Relaxed point defects in AlTe (C2/m)

Each is one defect in a periodic cell, named by the atoms that it adds and removes. Nearby atoms may have rearranged, and its site needn't be the most stable one. Unless it was free, the lattice is the bulk crystal's, which may come from another functional.

Sb in place of one Te atom (Al24SbTe23, charge +1), relaxed in HSE06:
48
Lattice="-8.9974 6.1389 -0.0224 -3.0627 4.0926 10.2562 8.9974 10.2316 0.0224" pbc="T T T"
Te -6.392 8.192 0.473
Te 2.64 14.275 0.544
Te 2.658 6.136 0.577
Te 2.663 10.205 0.584
Al 0.923 4.115 0.849
Al -8.066 6.111 0.766
Al 0.933 8.177 0.873
Al 0.933 12.234 0.858
Al -5.68 8.055 3.006
Al 3.507 10.179 3.109
Al -5.496 12.289 3.08
Al 3.409 14.28 3.078
Te -0.146 4.191 3.335
Te -3.934 6.099 3.334
Te -0.2 8.194 3.326
Te -0.173 12.206 3.328
Te 5.156 12.258 3.348
Te -3.737 14.304 3.325
Sb 0.182 16.366 3.336
Te -3.979 10.111 3.359
Al 1.282 6.231 4.335
Al 1.274 10.186 4.322
Al -7.93 8.306 4.421
Al 1.17 14.203 4.42
Al -4.259 14.322 5.93
Al -4.332 6.152 5.967
Al -4.303 10.224 5.988
Al 4.698 12.274 5.958
Te -2.882 4.106 6.88
Te 0.776 6.2 6.923
Te -2.868 8.174 6.918
Te 0.772 10.244 6.915
Te -2.843 12.267 6.897
Te -2.84 16.382 6.891
Te -8.244 8.262 6.998
Te 0.748 14.324 6.999
Al 2.504 8.219 7.149
Al -6.564 6.161 7.153
Al -6.52 10.302 7.183
Al 2.471 12.277 7.166
Al 4.991 14.314 9.347
Al -3.959 16.357 9.346
Al -3.999 8.202 9.366
Al -3.956 12.286 9.357
Te -5.692 6.14 9.672
Te -5.685 10.26 9.706
Te 3.319 12.255 9.686
Te -5.673 14.325 9.66

Sb in place of one Te atom (Al24SbTe23, atomic moments summing to 0.5 μB), relaxed in HSE06:
48
Lattice="-8.9974 6.1389 -0.0224 -3.0627 4.0926 10.2562 8.9974 10.2316 0.0224" pbc="T T T"
Te 2.648 6.124 0.589
Te -6.402 8.171 0.551
Te 2.661 10.214 0.587
Te 2.618 14.308 0.583
Al 0.913 4.093 0.884
Al -8.121 6.117 0.89
Al 0.941 8.177 0.879
Al 0.933 12.253 0.879
Al -5.628 8.126 3.087
Al 3.517 10.192 3.113
Al -5.494 12.263 3.094
Al 3.412 14.286 3.121
Te -0.175 4.162 3.349
Te -3.9 6.111 3.331
Te -0.167 8.189 3.336
Te -3.883 10.148 3.341
Te -0.183 12.21 3.331
Te 5.178 12.262 3.341
Te -3.756 14.291 3.322
Sb -0.158 16.359 3.367
Al 1.274 6.176 4.325
Al -7.881 8.208 4.34
Al 1.28 10.214 4.312
Al 1.153 14.296 4.343
Al -4.324 6.143 5.948
Al -4.263 14.32 5.927
Al -4.301 10.228 5.955
Al 4.722 12.277 5.95
Te -2.857 4.108 6.871
Te 0.78 6.188 6.923
Te -2.872 8.179 6.91
Te 0.79 10.256 6.912
Te -2.847 12.268 6.902
Te -2.838 16.371 6.892
Te -8.244 8.243 6.957
Te 0.769 14.329 6.964
Al -6.556 6.167 7.138
Al 2.499 8.213 7.139
Al -6.529 10.267 7.143
Al 2.489 12.3 7.141
Al -3.95 16.363 9.35
Al -3.985 8.19 9.368
Al -3.955 12.279 9.36
Al 5.045 14.321 9.354
Te -5.668 14.325 9.649
Te -5.68 6.134 9.657
Te -5.682 10.248 9.672
Te 3.335 12.268 9.665
